Relaxed structures from a DFT study of these cases:
- a 2-atom Sb cluster on bare cubic TaN(100), distorted
- a single Sb adatom on bare cubic TaN(100), distorted
- a 3-atom Sb cluster on bare cubic TaN(100), distorted
- a 4-atom Sb cluster on bare cubic TaN(100), distorted
- a 5-atom Sb cluster on bare cubic TaN(100), distorted
- a 6-atom Sb cluster on bare cubic TaN(100), distorted

They can include metastable forms and reference structures, such as a clean host or a free molecule. Learned potentials proposed many of the starting structures, and made any amorphous part.

A slab (N48SbTa48), relaxed in PBEsol with the first 32 atoms held:
97
Lattice="12.4087 0 0 0 12.4087 0 0 0 23.4" pbc="T T F"
N 0 0 2
N 3.102 0 2
N 6.204 0 2
N 9.307 0 2
Ta 1.551 1.551 2
Ta 4.653 1.551 2
Ta 7.755 1.551 2
Ta 10.858 1.551 2
N 0 3.102 2
N 3.102 3.102 2
N 6.204 3.102 2
N 9.307 3.102 2
Ta 1.551 4.653 2
Ta 4.653 4.653 2
Ta 7.755 4.653 2
Ta 10.858 4.653 2
N 0 6.204 2
N 3.102 6.204 2
N 6.204 6.204 2
N 9.307 6.204 2
Ta 1.551 7.755 2
Ta 4.653 7.755 2
Ta 7.755 7.755 2
Ta 10.858 7.755 2
N 0 9.306 2
N 3.102 9.306 2
N 6.204 9.306 2
N 9.307 9.306 2
Ta 1.551 10.858 2
Ta 4.653 10.858 2
Ta 7.755 10.858 2
Ta 10.858 10.858 2
Ta 2.931 -0.001 4.071
Ta 9.138 -0.001 4.136
N 4.632 1.386 4.13
N 10.845 1.37 4.117
N 1.548 1.718 4.123
N 7.76 1.718 4.111
Ta 3.245 3.098 4.143
Ta 9.459 3.094 4.142
N 1.549 4.483 4.12
N 7.765 4.477 4.114
N 4.634 4.824 4.126
N 10.827 4.823 4.121
Ta 2.946 6.204 4.132
Ta 9.124 6.204 4.135
N 4.634 7.584 4.126
N 10.827 7.585 4.121
N 1.548 7.925 4.12
N 7.765 7.93 4.114
Ta 3.244 9.31 4.144
Ta 9.459 9.314 4.142
N 1.548 10.689 4.123
N 7.759 10.689 4.112
N 4.633 11.022 4.13
N 10.845 11.038 4.116
Ta 0.132 -0.001 4.234
Ta 6.309 -0.001 4.205
Ta 6.087 3.099 4.214
Ta 12.285 3.094 4.217
Ta 0.098 6.204 4.202
Ta 6.318 6.204 4.191
Ta 6.087 9.309 4.213
Ta 12.285 9.314 4.218
N 3.152 0 6.2
Ta 7.675 1.584 6.198
Ta 10.906 1.596 6.202
Ta 4.742 4.601 6.213
Ta 7.683 4.636 6.204
Ta 10.931 4.636 6.21
Ta 1.472 4.71 6.201
Ta 1.472 7.699 6.202
Ta 4.742 7.809 6.213
Ta 7.682 7.772 6.205
Ta 10.931 7.773 6.211
Ta 7.677 10.825 6.198
Ta 10.906 10.812 6.202
Ta 1.439 1.495 6.283
Ta 4.741 1.652 6.259
Ta 4.74 10.755 6.258
Ta 1.44 10.913 6.282
N 9.262 0.001 6.369
N 3.096 3.126 6.36
N 9.321 3.114 6.432
N 3.103 6.205 6.373
N 9.284 6.204 6.382
N 3.094 9.282 6.361
N 9.321 9.295 6.431
N 6.198 -0.001 6.497
N 12.291 -0.001 6.574
N 0.027 3.105 6.599
N 6.19 6.204 6.572
N 12.366 6.204 6.633
N 0.026 9.304 6.6
N 6.243 3.126 6.695
N 6.245 9.285 6.696
Sb 3.036 0.003 8.407

A slab (N48SbTa48, net moment 0.2 μB), relaxed in r2SCAN+rVV10 with the first 32 atoms held:
97
Lattice="12.4087 0 0 0 12.4087 0 0 0 23.4" pbc="T T F"
N 0 0 2
N 3.102 0 2
N 6.204 0 2
N 9.307 0 2
Ta 1.551 1.551 2
Ta 4.653 1.551 2
Ta 7.755 1.551 2
Ta 10.858 1.551 2
N 0 3.102 2
N 3.102 3.102 2
N 6.204 3.102 2
N 9.307 3.102 2
Ta 1.551 4.653 2
Ta 4.653 4.653 2
Ta 7.755 4.653 2
Ta 10.858 4.653 2
N 0 6.204 2
N 3.102 6.204 2
N 6.204 6.204 2
N 9.307 6.204 2
Ta 1.551 7.755 2
Ta 4.653 7.755 2
Ta 7.755 7.755 2
Ta 10.858 7.755 2
N 0 9.306 2
N 3.102 9.306 2
N 6.204 9.306 2
N 9.307 9.306 2
Ta 1.551 10.858 2
Ta 4.653 10.858 2
Ta 7.755 10.858 2
Ta 10.858 10.858 2
Ta 2.882 0.017 4.076
Ta 9.15 0.009 4.122
N 4.624 1.37 4.135
N 1.563 1.744 4.13
N 7.759 1.742 4.117
Ta 9.458 3.116 4.114
N 1.568 4.465 4.12
N 10.842 4.838 4.139
N 4.587 4.851 4.114
Ta 2.872 6.212 4.145
Ta 9.146 6.214 4.12
N 4.593 7.578 4.129
N 7.755 7.934 4.134
N 1.577 7.959 4.103
Ta 9.455 9.308 4.114
N 1.571 10.688 4.131
N 7.758 10.691 4.15
N 10.838 11.038 4.131
N 4.629 11.063 4.115
Ta 0.144 0.007 4.229
N 10.839 1.386 4.157
Ta 3.291 3.1 4.152
Ta 6.057 3.116 4.21
N 7.763 4.492 4.157
Ta 0.132 6.213 4.207
Ta 6.28 6.207 4.23
N 10.84 7.59 4.166
Ta 3.293 9.329 4.153
Ta 6.057 9.315 4.223
Ta 12.31 9.315 4.247
Ta 6.303 0.01 4.264
Ta 12.302 3.099 4.258
Ta 7.658 1.471 6.204
Ta 10.948 1.646 6.241
Ta 1.465 4.622 6.212
Ta 10.957 4.56 6.233
Ta 4.763 4.679 6.217
Ta 7.64 4.733 6.241
Ta 4.758 7.713 6.228
Ta 7.636 7.657 6.229
Ta 1.448 7.806 6.209
Ta 10.959 10.745 6.232
Ta 4.742 10.776 6.246
Ta 7.666 10.915 6.222
N 3.115 12.394 6.205
Ta 1.409 1.581 6.293
Ta 4.753 1.603 6.264
Ta 10.958 7.843 6.253
Ta 1.41 10.807 6.291
N 3.123 3.135 6.361
N 9.301 3.113 6.372
N 3.071 6.206 6.363
N 9.296 6.203 6.367
N 3.119 9.272 6.371
N 9.301 9.296 6.375
N 9.285 12.406 6.366
N 12.31 12.403 6.54
N 6.26 3.118 6.627
N 12.367 6.205 6.575
N 6.261 9.279 6.63
N 6.151 12.393 6.622
N 0.022 3.123 6.797
N 6.162 6.199 6.838
N 0.01 9.286 6.849
Sb 2.983 0.053 8.39

A slab (N48SbTa48), relaxed in RPBE with the first 32 atoms held:
97
Lattice="12.4087 0 0 0 12.4087 0 0 0 23.4" pbc="T T F"
N 0 0 2
N 3.102 0 2
N 6.204 0 2
N 9.307 0 2
Ta 1.551 1.551 2
Ta 4.653 1.551 2
Ta 7.755 1.551 2
Ta 10.858 1.551 2
N 0 3.102 2
N 3.102 3.102 2
N 6.204 3.102 2
N 9.307 3.102 2
Ta 1.551 4.653 2
Ta 4.653 4.653 2
Ta 7.755 4.653 2
Ta 10.858 4.653 2
N 0 6.204 2
N 3.102 6.204 2
N 6.204 6.204 2
N 9.307 6.204 2
Ta 1.551 7.755 2
Ta 4.653 7.755 2
Ta 7.755 7.755 2
Ta 10.858 7.755 2
N 0 9.306 2
N 3.102 9.306 2
N 6.204 9.306 2
N 9.307 9.306 2
Ta 1.551 10.858 2
Ta 4.653 10.858 2
Ta 7.755 10.858 2
Ta 10.858 10.858 2
Ta 2.929 0 4.114
Ta 9.171 0 4.176
N 4.642 1.381 4.175
N 10.849 1.389 4.179
N 1.563 1.708 4.163
N 7.749 1.71 4.163
Ta 3.263 3.087 4.216
Ta 9.438 3.097 4.171
N 1.566 4.477 4.155
N 7.764 4.497 4.177
N 4.605 4.824 4.168
N 10.844 4.807 4.191
Ta 2.908 6.204 4.194
Ta 9.168 6.204 4.177
N 4.606 7.584 4.168
N 10.844 7.601 4.191
N 1.566 7.931 4.155
N 7.764 7.912 4.177
Ta 3.264 9.321 4.216
Ta 9.438 9.311 4.171
N 1.563 10.7 4.163
N 7.75 10.699 4.163
N 4.642 11.028 4.174
N 10.848 11.019 4.179
Ta 0.127 -0.001 4.291
Ta 6.29 0 4.32
Ta 6.079 3.109 4.268
Ta 12.323 3.093 4.285
Ta 0.115 6.204 4.251
Ta 6.28 6.204 4.255
Ta 6.079 9.3 4.268
Ta 12.323 9.316 4.284
N 3.092 -0.001 6.287
Ta 7.685 1.515 6.296
Ta 10.955 1.645 6.324
Ta 1.458 4.596 6.305
Ta 10.954 4.567 6.334
Ta 4.747 4.678 6.314
Ta 7.648 4.717 6.317
Ta 4.747 7.73 6.314
Ta 7.648 7.691 6.317
Ta 1.457 7.812 6.305
Ta 10.955 7.842 6.334
Ta 10.955 10.763 6.324
Ta 7.685 10.893 6.296
Ta 1.455 1.585 6.391
Ta 4.723 1.589 6.379
Ta 1.455 10.823 6.391
Ta 4.723 10.82 6.379
N 9.3 0 6.459
N 3.122 3.136 6.487
N 9.298 3.113 6.488
N 3.073 6.204 6.454
N 9.302 6.204 6.457
N 3.122 9.272 6.487
N 9.298 9.295 6.487
N 6.199 0 6.717
N 12.343 0 6.652
N 12.383 6.204 6.677
N 6.239 3.112 6.763
N 6.239 9.297 6.763
N 6.174 6.204 6.929
N 0.008 3.114 6.968
N 0.007 9.294 6.969
Sb 3.109 -0.001 8.614

A slab (N48Sb2Ta48), relaxed in PBEsol with the first 32 atoms held:
98
Lattice="12.4087 0 0 0 12.4087 0 0 0 23.4" pbc="T T F"
N 0 0 2
N 3.102 0 2
N 6.204 0 2
N 9.307 0 2
Ta 1.551 1.551 2
Ta 4.653 1.551 2
Ta 7.755 1.551 2
Ta 10.858 1.551 2
N 0 3.102 2
N 3.102 3.102 2
N 6.204 3.102 2
N 9.307 3.102 2
Ta 1.551 4.653 2
Ta 4.653 4.653 2
Ta 7.755 4.653 2
Ta 10.858 4.653 2
N 0 6.204 2
N 3.102 6.204 2
N 6.204 6.204 2
N 9.307 6.204 2
Ta 1.551 7.755 2
Ta 4.653 7.755 2
Ta 7.755 7.755 2
Ta 10.858 7.755 2
N 0 9.306 2
N 3.102 9.306 2
N 6.204 9.306 2
N 9.307 9.306 2
Ta 1.551 10.858 2
Ta 4.653 10.858 2
Ta 7.755 10.858 2
Ta 10.858 10.858 2
Ta 2.945 0.003 4.133
Ta 9.149 0.006 4.132
N 4.656 1.377 4.115
N 10.863 1.389 4.119
N 1.56 1.726 4.118
N 7.752 1.71 4.1
Ta 3.263 3.102 4.136
Ta 9.477 3.102 4.083
N 1.56 4.477 4.118
N 7.752 4.494 4.099
N 4.656 4.826 4.115
N 10.863 4.814 4.119
Ta 2.945 6.201 4.133
Ta 9.149 6.198 4.132
N 4.641 7.58 4.118
N 10.86 7.585 4.118
N 1.566 7.922 4.115
N 7.771 7.929 4.121
Ta 3.261 9.306 4.13
Ta 9.466 9.306 4.129
N 1.566 10.69 4.115
N 7.771 10.683 4.121
N 4.641 11.032 4.118
N 10.86 11.027 4.118
Ta 0.114 0.021 4.224
Ta 6.342 0.006 4.229
Ta 6.108 3.102 4.239
Ta 0.114 6.183 4.224
Ta 6.342 6.198 4.228
Ta 6.087 9.306 4.202
Ta 12.297 9.306 4.206
Ta 12.275 3.102 4.253
Ta 1.49 1.53 6.208
Ta 4.703 1.583 6.203
N 9.273 3.102 6.152
Ta 4.703 4.621 6.203
Ta 1.49 4.674 6.208
Ta 1.486 7.749 6.199
Ta 7.677 7.738 6.204
Ta 4.73 7.784 6.202
Ta 10.947 7.817 6.204
Ta 4.73 10.829 6.202
Ta 10.947 10.796 6.204
Ta 1.486 10.864 6.199
Ta 7.678 10.875 6.204
Ta 7.739 1.501 6.337
Ta 10.87 1.603 6.347
Ta 10.871 4.601 6.346
Ta 7.739 4.703 6.336
N 9.323 6.296 6.298
N 9.323 12.317 6.297
N 3.116 3.102 6.425
N 3.088 6.207 6.403
N 3.12 9.306 6.406
N 9.316 9.306 6.387
N 3.088 12.406 6.403
N 6.232 3.102 6.541
N 12.389 -0.001 6.564
N 0.043 3.102 6.596
N 6.159 6.206 6.586
N 12.389 6.205 6.564
N 0.057 9.306 6.642
N 6.222 9.306 6.632
N 6.159 12.406 6.587
Sb 9.282 1.675 8.81
Sb 9.282 4.524 8.809

A slab (N48Sb2Ta48), relaxed in PBEsol with the first 32 atoms held:
98
Lattice="12.4087 0 0 0 12.4087 0 0 0 23.4" pbc="T T F"
N 0 0 2
N 3.102 0 2
N 6.204 0 2
N 9.307 0 2
Ta 1.551 1.551 2
Ta 4.653 1.551 2
Ta 7.755 1.551 2
Ta 10.858 1.551 2
N 0 3.102 2
N 3.102 3.102 2
N 6.204 3.102 2
N 9.307 3.102 2
Ta 1.551 4.653 2
Ta 4.653 4.653 2
Ta 7.755 4.653 2
Ta 10.858 4.653 2
N 0 6.204 2
N 3.102 6.204 2
N 6.204 6.204 2
N 9.307 6.204 2
Ta 1.551 7.755 2
Ta 4.653 7.755 2
Ta 7.755 7.755 2
Ta 10.858 7.755 2
N 0 9.306 2
N 3.102 9.306 2
N 6.204 9.306 2
N 9.307 9.306 2
Ta 1.551 10.858 2
Ta 4.653 10.858 2
Ta 7.755 10.858 2
Ta 10.858 10.858 2
Ta 0.154 0 4.137
Ta 6.358 0 4.141
Ta 9.142 0 4.104
N 4.655 1.38 4.107
N 10.858 1.389 4.098
N 1.533 1.725 4.112
N 7.761 1.723 4.091
N 1.544 4.476 4.108
N 7.748 4.485 4.121
N 4.674 4.81 4.125
N 10.883 4.834 4.118
Ta 0.184 6.204 4.137
Ta 6.35 6.204 4.122
N 4.674 7.598 4.125
N 10.883 7.574 4.118
N 1.544 7.932 4.108
N 7.748 7.924 4.121
N 1.533 10.683 4.111
N 7.761 10.686 4.091
N 4.655 11.028 4.106
N 10.859 11.019 4.098
Ta 2.969 0 4.168
Ta 3.217 3.099 4.209
Ta 6.082 3.081 4.165
Ta 9.443 3.086 4.23
Ta 12.235 3.096 4.177
Ta 2.984 6.204 4.175
Ta 9.197 6.204 4.197
Ta 3.217 9.309 4.208
Ta 6.081 9.327 4.164
Ta 9.443 9.322 4.23
Ta 12.234 9.312 4.177
N 9.357 0 6.196
Ta 1.632 1.594 6.199
Ta 4.575 1.626 6.201
Ta 1.622 4.623 6.198
Ta 4.575 4.591 6.212
Ta 10.799 4.649 6.208
Ta 7.842 4.721 6.208
Ta 7.842 7.688 6.208
Ta 1.622 7.785 6.198
Ta 4.575 7.817 6.212
Ta 10.799 7.759 6.208
Ta 1.632 10.814 6.198
Ta 4.575 10.783 6.2
N 0.096 0 6.307
N 6.107 0 6.302
Ta 10.835 1.563 6.325
Ta 10.835 10.846 6.325
Ta 7.792 1.467 6.356
N 6.204 3.121 6.417
N 0.035 6.204 6.392
N 6.205 6.204 6.382
N 6.203 9.288 6.417
Ta 7.792 10.941 6.356
N 3.108 0 6.508
N 0 3.126 6.451
N 9.276 3.102 6.534
N 3.117 6.204 6.543
N 0 9.283 6.451
N 9.276 9.307 6.534
N 9.357 6.204 6.639
N 3.085 3.116 6.698
N 3.085 9.293 6.698
Sb 7.877 0 8.849
Sb 10.731 0 8.81

A slab (N48Sb2Ta48, net moment 0.2 μB), relaxed in r2SCAN+rVV10 with the first 32 atoms held:
98
Lattice="12.4087 0 0 0 12.4087 0 0 0 23.4" pbc="T T F"
N 0 0 2
N 3.102 0 2
N 6.204 0 2
N 9.307 0 2
Ta 1.551 1.551 2
Ta 4.653 1.551 2
Ta 7.755 1.551 2
Ta 10.858 1.551 2
N 0 3.102 2
N 3.102 3.102 2
N 6.204 3.102 2
N 9.307 3.102 2
Ta 1.551 4.653 2
Ta 4.653 4.653 2
Ta 7.755 4.653 2
Ta 10.858 4.653 2
N 0 6.204 2
N 3.102 6.204 2
N 6.204 6.204 2
N 9.307 6.204 2
Ta 1.551 7.755 2
Ta 4.653 7.755 2
Ta 7.755 7.755 2
Ta 10.858 7.755 2
N 0 9.306 2
N 3.102 9.306 2
N 6.204 9.306 2
N 9.307 9.306 2
Ta 1.551 10.858 2
Ta 4.653 10.858 2
Ta 7.755 10.858 2
Ta 10.858 10.858 2
Ta 2.907 0.019 4.13
Ta 9.15 0.008 4.117
N 10.868 1.401 4.122
N 7.755 1.718 4.114
N 1.577 1.76 4.113
Ta 3.305 3.118 4.125
Ta 9.483 3.11 4.074
N 7.753 4.507 4.098
N 10.862 4.824 4.143
N 4.642 4.858 4.114
Ta 2.905 6.212 4.135
Ta 9.152 6.213 4.115
N 4.63 7.574 4.141
N 10.864 7.6 4.15
N 7.768 7.947 4.134
N 1.58 7.951 4.106
Ta 3.305 9.319 4.13
Ta 9.47 9.319 4.115
N 1.585 10.686 4.133
N 10.867 11.041 4.129
N 4.635 11.064 4.111
Ta 0.134 0.031 4.239
N 4.639 1.376 4.153
N 1.578 4.473 4.154
Ta 0.127 6.191 4.241
Ta 6.068 9.315 4.218
N 7.764 10.692 4.157
Ta 6.333 0.02 4.289
Ta 6.097 3.11 4.265
Ta 12.289 3.114 4.317
Ta 6.333 6.207 4.283
Ta 12.309 9.317 4.251
N 9.253 3.109 6.137
Ta 1.449 1.531 6.218
Ta 4.742 1.559 6.236
Ta 4.75 4.624 6.211
Ta 1.46 4.66 6.242
Ta 4.744 7.744 6.223
Ta 7.656 7.682 6.224
Ta 1.462 7.77 6.204
Ta 10.964 7.843 6.234
Ta 1.467 10.825 6.22
Ta 10.973 10.765 6.224
Ta 4.751 10.852 6.207
Ta 7.668 10.931 6.236
N 9.333 6.298 6.28
N 9.339 12.328 6.273
N 3.074 0.004 6.38
Ta 7.721 1.476 6.376
Ta 10.875 1.645 6.38
N 3.139 3.102 6.389
Ta 10.889 4.567 6.392
Ta 7.735 4.731 6.366
N 3.077 6.202 6.385
N 3.135 9.306 6.39
N 9.313 9.312 6.364
N 6.261 3.099 6.577
N 12.372 6.207 6.588
N 6.238 9.305 6.616
N 12.371 12.403 6.576
N 0.069 3.099 6.71
N 6.144 6.198 6.705
N 6.141 12.405 6.709
N 0.064 9.303 6.769
Sb 9.285 1.671 8.847
Sb 9.289 4.534 8.849

A slab (N48Sb2Ta48), relaxed in RPBE with the first 32 atoms held:
98
Lattice="12.4087 0 0 0 12.4087 0 0 0 23.4" pbc="T T F"
N 0 0 2
N 3.102 0 2
N 6.204 0 2
N 9.307 0 2
Ta 1.551 1.551 2
Ta 4.653 1.551 2
Ta 7.755 1.551 2
Ta 10.858 1.551 2
N 0 3.102 2
N 3.102 3.102 2
N 6.204 3.102 2
N 9.307 3.102 2
Ta 1.551 4.653 2
Ta 4.653 4.653 2
Ta 7.755 4.653 2
Ta 10.858 4.653 2
N 0 6.204 2
N 3.102 6.204 2
N 6.204 6.204 2
N 9.307 6.204 2
Ta 1.551 7.755 2
Ta 4.653 7.755 2
Ta 7.755 7.755 2
Ta 10.858 7.755 2
N 0 9.306 2
N 3.102 9.306 2
N 6.204 9.306 2
N 9.307 9.306 2
Ta 1.551 10.858 2
Ta 4.653 10.858 2
Ta 7.755 10.858 2
Ta 10.858 10.858 2
N 7.743 1.693 4.143
Ta 9.441 3.102 4.13
N 7.743 4.511 4.143
Ta 2.939 0.011 4.179
Ta 9.177 0.011 4.171
N 4.653 1.384 4.173
N 10.87 1.413 4.16
N 1.551 1.728 4.174
Ta 3.256 3.102 4.177
N 1.551 4.476 4.174
N 4.653 4.82 4.174
N 10.87 4.791 4.16
Ta 2.939 6.193 4.179
Ta 9.176 6.193 4.171
N 4.644 7.578 4.172
N 10.865 7.601 4.176
N 1.582 7.913 4.162
N 7.766 7.911 4.175
Ta 3.274 9.306 4.176
Ta 9.449 9.306 4.17
N 1.582 10.7 4.162
N 7.766 10.702 4.175
N 4.644 11.035 4.172
N 10.865 11.011 4.176
Ta 0.114 0.019 4.286
Ta 6.322 0.009 4.34
Ta 6.107 3.102 4.325
Ta 0.114 6.185 4.285
Ta 6.322 6.194 4.34
Ta 6.091 9.306 4.258
Ta 12.334 9.306 4.273
Ta 12.29 3.102 4.395
N 9.257 3.102 6.248
Ta 1.477 1.549 6.321
Ta 4.726 1.567 6.313
Ta 4.726 4.638 6.313
Ta 1.477 4.654 6.321
Ta 7.677 7.727 6.311
Ta 1.465 7.808 6.309
Ta 4.738 7.769 6.311
Ta 10.97 7.846 6.317
Ta 1.465 10.805 6.309
Ta 4.738 10.844 6.311
Ta 10.97 10.767 6.317
Ta 7.677 10.886 6.31
N 9.34 6.29 6.374
N 9.34 12.323 6.375
Ta 7.741 1.486 6.475
Ta 10.865 1.609 6.487
N 3.128 3.102 6.518
Ta 10.866 4.595 6.487
Ta 7.741 4.718 6.475
N 3.081 6.211 6.477
N 3.131 9.306 6.509
N 9.309 9.306 6.479
N 3.081 12.402 6.477
N 6.242 3.102 6.692
N 12.393 6.212 6.684
N 12.393 12.4 6.684
N 0.046 3.102 6.803
N 6.158 6.211 6.789
N 6.226 9.306 6.794
N 6.159 12.402 6.789
N 0.042 9.306 6.961
Sb 9.296 1.655 9.013
Sb 9.295 4.55 9.012

A slab (N48Sb3Ta48), relaxed in PBEsol with the first 32 atoms held:
99
Lattice="12.4087 0 0 0 12.4087 0 0 0 23.4" pbc="T T F"
N 0 0 2
N 3.102 0 2
N 6.204 0 2
N 9.307 0 2
Ta 1.551 1.551 2
Ta 4.653 1.551 2
Ta 7.755 1.551 2
Ta 10.858 1.551 2
N 0 3.102 2
N 3.102 3.102 2
N 6.204 3.102 2
N 9.307 3.102 2
Ta 1.551 4.653 2
Ta 4.653 4.653 2
Ta 7.755 4.653 2
Ta 10.858 4.653 2
N 0 6.204 2
N 3.102 6.204 2
N 6.204 6.204 2
N 9.307 6.204 2
Ta 1.551 7.755 2
Ta 4.653 7.755 2
Ta 7.755 7.755 2
Ta 10.858 7.755 2
N 0 9.306 2
N 3.102 9.306 2
N 6.204 9.306 2
N 9.307 9.306 2
Ta 1.551 10.858 2
Ta 4.653 10.858 2
Ta 7.755 10.858 2
Ta 10.858 10.858 2
N 4.655 1.38 4.121
N 10.853 1.373 4.117
N 1.573 1.723 4.121
N 7.781 1.721 4.113
Ta 3.266 3.102 4.131
Ta 9.479 3.101 4.131
N 1.572 4.479 4.121
N 7.783 4.483 4.112
N 4.654 4.824 4.121
N 10.852 4.83 4.116
Ta 9.158 6.208 4.145
N 4.654 7.588 4.102
N 10.866 7.581 4.109
N 1.545 7.915 4.07
N 7.752 7.93 4.11
Ta 3.254 9.307 4.112
Ta 9.458 9.306 4.144
N 1.546 10.699 4.07
N 7.753 10.682 4.11
N 4.655 11.025 4.097
N 10.864 11.033 4.11
Ta 9.158 12.406 4.145
Ta 6.101 3.102 4.193
Ta 12.289 3.101 4.192
Ta 0.145 6.211 4.228
Ta 2.954 6.222 4.159
Ta 6.327 6.216 4.216
Ta 6.044 9.306 4.233
Ta 12.301 9.307 4.203
Ta 0.144 12.401 4.23
Ta 2.955 12.39 4.159
Ta 6.327 12.396 4.215
Ta 1.481 1.528 6.203
Ta 4.742 1.607 6.203
Ta 7.701 1.556 6.199
Ta 10.926 1.561 6.201
Ta 4.743 4.597 6.203
Ta 7.701 4.649 6.199
Ta 10.925 4.641 6.2
Ta 1.482 4.673 6.203
Ta 7.745 7.695 6.196
Ta 10.894 7.763 6.192
N 3.041 9.309 6.23
Ta 7.745 10.915 6.196
Ta 10.894 10.851 6.192
Ta 1.53 7.69 6.326
Ta 1.524 10.919 6.327
N 3.131 0.047 6.359
N 9.305 0.026 6.449
N 3.113 3.101 6.393
N 9.332 3.102 6.419
N 3.132 6.153 6.356
N 9.306 6.177 6.449
Ta 4.697 7.882 6.351
N 9.335 9.306 6.43
Ta 4.702 10.734 6.35
N 6.185 6.214 6.545
N 6.357 9.305 6.465
N 12.402 9.304 6.459
N 6.186 12.4 6.544
N 12.367 0.012 6.579
N 0.015 3.101 6.602
N 6.255 3.102 6.634
N 12.367 6.192 6.575
Sb 4.654 9.356 8.999
Sb 2.143 7.887 9.132
Sb 2.081 10.685 9.151

A slab (N48Sb3Ta48), relaxed in PBEsol with the first 32 atoms held:
99
Lattice="12.4087 0 0 0 12.4087 0 0 0 23.4" pbc="T T F"
N 0 0 2
N 3.102 0 2
N 6.204 0 2
N 9.307 0 2
Ta 1.551 1.551 2
Ta 4.653 1.551 2
Ta 7.755 1.551 2
Ta 10.858 1.551 2
N 0 3.102 2
N 3.102 3.102 2
N 6.204 3.102 2
N 9.307 3.102 2
Ta 1.551 4.653 2
Ta 4.653 4.653 2
Ta 7.755 4.653 2
Ta 10.858 4.653 2
N 0 6.204 2
N 3.102 6.204 2
N 6.204 6.204 2
N 9.307 6.204 2
Ta 1.551 7.755 2
Ta 4.653 7.755 2
Ta 7.755 7.755 2
Ta 10.858 7.755 2
N 0 9.306 2
N 3.102 9.306 2
N 6.204 9.306 2
N 9.307 9.306 2
Ta 1.551 10.858 2
Ta 4.653 10.858 2
Ta 7.755 10.858 2
Ta 10.858 10.858 2
Ta 2.946 0.004 4.138
N 4.654 1.376 4.11
N 10.856 1.386 4.104
N 1.55 1.728 4.112
N 7.752 1.709 4.071
Ta 3.256 3.103 4.14
Ta 9.456 3.106 4.109
N 1.549 4.477 4.111
N 7.751 4.497 4.071
N 4.657 4.83 4.11
N 10.859 4.821 4.102
Ta 2.948 6.201 4.14
N 4.647 7.577 4.115
N 10.86 7.587 4.121
N 1.578 7.927 4.112
N 7.776 7.928 4.121
Ta 3.276 9.306 4.13
Ta 9.465 9.307 4.131
N 1.578 10.687 4.112
N 7.775 10.685 4.121
N 4.645 11.037 4.115
N 10.859 11.027 4.122
Ta 0.12 0.013 4.214
Ta 6.344 0.008 4.229
Ta 9.161 0.016 4.153
Ta 6.098 3.102 4.207
Ta 12.25 3.103 4.239
Ta 0.122 6.192 4.215
Ta 6.347 6.196 4.229
Ta 9.163 6.188 4.154
Ta 6.086 9.307 4.192
Ta 12.307 9.308 4.198
Ta 1.531 1.498 6.195
Ta 4.704 1.562 6.192
N 9.247 3.103 6.228
Ta 4.702 4.645 6.192
Ta 1.532 4.707 6.195
Ta 7.684 7.732 6.204
Ta 1.489 7.769 6.198
Ta 4.722 7.771 6.199
Ta 10.941 7.817 6.204
Ta 1.487 10.847 6.199
Ta 4.721 10.843 6.199
Ta 10.942 10.799 6.205
Ta 7.683 10.881 6.204
Ta 7.727 1.486 6.325
Ta 7.725 4.715 6.326
Ta 10.911 1.682 6.351
N 3.136 3.102 6.42
Ta 10.911 4.525 6.353
N 3.095 6.229 6.431
N 9.335 6.252 6.353
N 3.126 9.309 6.415
N 9.312 9.308 6.393
N 3.095 12.386 6.428
N 9.334 12.361 6.351
N 12.385 0.009 6.543
N 0.153 3.103 6.483
N 6.205 3.102 6.465
N 12.387 6.199 6.541
N 6.159 6.221 6.584
N 6.22 9.307 6.604
N 6.159 12.394 6.584
N 0.044 9.307 6.651
Sb 10.846 3.114 9.005
Sb 8.313 1.698 9.142
Sb 8.297 4.496 9.147
